Relaxed surfaces of Pb3SnTe4 (P4/mmm)

Miller indices refer to the conventional cell with roughly a = 4.6 Å, c = 13.0 Å. A slab's termination, or an adsorbate's site, needn't be the most stable one. Unless it was free, the lattice is the bulk crystal's, which may come from another functional.

A (001) slab (6 Pb, 2 Sn and 8 Te atoms), relaxed in r2SCAN+rVV10 with the first 8 atoms held:
16
Lattice="4.4892 0 0 0 4.4892 0 0 0 36.6471" pbc="T T F"
Te 0 0 13.508
Pb 2.245 2.245 13.544
Pb 0 0 16.73
Te 2.245 2.245 16.73
Pb 2.245 2.245 19.917
Te 0 0 19.952
Sn 0 0 23.084
Te 2.245 2.245 23.084
Te 0 0 7.137
Pb 2.245 2.245 7.217
Sn 0 0 10.187
Te 2.245 2.245 10.267
Te 0 0 26.288
Pb 2.245 2.245 26.46
Pb 0 0 29.371
Te 2.245 2.245 29.603
